Relaxed structures from a DFT study of P substituting for Sc at the coincidence interface of Al3Sc(111) with two sheets of graphene

They can include metastable forms and reference structures, such as a clean host or a free molecule. Learned potentials proposed many of the starting structures, and made any amorphous part.

A slab (Al54C64Sc18), relaxed in r2SCAN+rVV10 with the first 44 atoms held:
136
Lattice="8.6554 4.9972 0 -8.6554 4.9972 0 0 0 32.02" pbc="T T F"
C -2.894 2.493 9.842
C 4.319 4.992 9.841
C 5.761 4.992 9.842
C 3.598 6.241 9.842
C 6.482 6.241 9.841
C 4.319 7.49 9.841
C -0.731 1.244 9.855
C 2.155 1.244 9.86
C -0.009 2.493 9.859
C 1.433 2.492 9.864
C 4.319 2.493 9.859
C -5.058 3.741 9.855
C -2.172 3.741 9.856
C -0.73 3.742 9.86
C 2.155 3.742 9.866
C 3.598 3.743 9.855
C 6.482 3.743 9.856
C -7.221 4.992 9.864
C -4.337 4.991 9.866
C -2.893 4.991 9.867
C -0.01 4.992 9.865
C 1.433 4.992 9.867
C 8.646 4.992 9.866
C -5.058 6.242 9.864
C -2.172 6.242 9.865
C -0.73 6.241 9.863
C 2.155 6.242 9.856
C -2.894 7.49 9.86
C -0.008 7.489 9.865
C 1.434 7.49 9.86
C -0.73 8.739 9.867
C 2.155 8.739 9.859
Al -2.2 2.061 13.476
Al 0.738 2.064 13.467
Al -6.503 4.604 13.467
Al -0.728 4.604 13.467
Al 5.04 4.607 13.476
Al -5.081 7.057 13.467
Al -2.149 7.057 13.467
Al 0.686 7.061 13.467
Al 3.625 7.058 13.476
Sc -3.615 4.575 13.609
Sc 2.155 4.575 13.609
Sc 7.925 4.575 13.609
C 0.237 0.359 6.481
C -1.927 1.608 6.48
C 0.957 1.607 6.481
C 2.4 1.608 6.482
C -4.091 2.857 6.48
C -1.207 2.857 6.481
C 0.237 2.857 6.482
C 3.121 2.857 6.482
C 4.564 2.857 6.481
C -6.255 4.107 6.481
C -3.371 4.106 6.481
C -1.927 4.106 6.481
C 0.957 4.106 6.482
C 2.401 4.106 6.482
C 5.285 4.106 6.48
C 6.728 4.106 6.481
C -5.534 5.355 6.481
C -4.091 5.356 6.481
C -1.207 5.355 6.482
C 0.237 5.356 6.482
C 3.121 5.355 6.48
C 4.564 5.356 6.479
C 7.449 5.355 6.481
C -3.37 6.605 6.481
C -1.927 6.605 6.482
C 0.957 6.605 6.481
C 2.4 6.605 6.481
C 5.285 6.604 6.479
C -1.207 7.854 6.481
C 0.237 7.854 6.482
C 3.121 7.854 6.48
C 0.957 9.103 6.481
Al 0.73 0.43 15.909
Al -3.62 2.887 15.911
Al 2.151 2.886 15.91
Al -5.083 5.426 15.909
Al -2.155 5.427 15.909
Al 0.687 5.426 15.909
Al 3.615 5.427 15.91
Al 6.458 5.426 15.91
Al -0.734 7.883 15.91
Sc -0.734 2.915 15.972
Sc 5.036 2.915 15.972
Sc 2.15 7.912 15.972
Al -0.737 1.253 18.308
Sc 2.148 1.252 18.301
Al -5.065 3.752 18.309
Al -2.182 3.752 18.308
Al 0.706 3.752 18.309
Al 3.588 3.752 18.308
Al 6.476 3.752 18.309
Al -3.622 6.249 18.308
Sc -0.737 6.249 18.301
Al 2.148 6.25 18.308
Sc 5.033 6.249 18.302
Al 0.702 8.75 18.307
Al -2.183 2.088 20.67
Al 0.705 2.088 20.67
Al 3.587 2.088 20.67
Al -6.511 4.587 20.67
Sc -3.626 4.587 20.678
Al -0.74 4.587 20.67
Sc 2.145 4.588 20.678
Al 5.03 4.587 20.671
Sc 7.915 4.588 20.678
Al -2.18 7.085 20.671
Al 0.702 7.086 20.669
Al 3.59 7.085 20.67
Sc -0.743 2.925 23.008
Sc 5.028 2.925 23.009
Sc 2.142 7.922 23.007
Al 0.677 0.413 23.069
Al -3.628 2.955 23.068
Al 2.143 2.955 23.068
Al -5.049 5.41 23.07
Al -2.208 5.41 23.068
Al 0.721 5.411 23.069
Al 3.562 5.41 23.069
Al 6.492 5.411 23.069
Al -0.742 7.952 23.068
Sc 2.139 1.266 25.353
Sc -0.746 6.262 25.352
Sc 5.024 6.263 25.353
Al -0.745 1.24 25.521
Al -5.054 3.774 25.525
Al -2.212 3.777 25.52
Al 0.72 3.776 25.52
Al 3.559 3.776 25.52
Al 6.49 3.776 25.521
Al -3.631 6.237 25.52
Al 2.14 6.238 25.521
Al 0.675 8.773 25.521
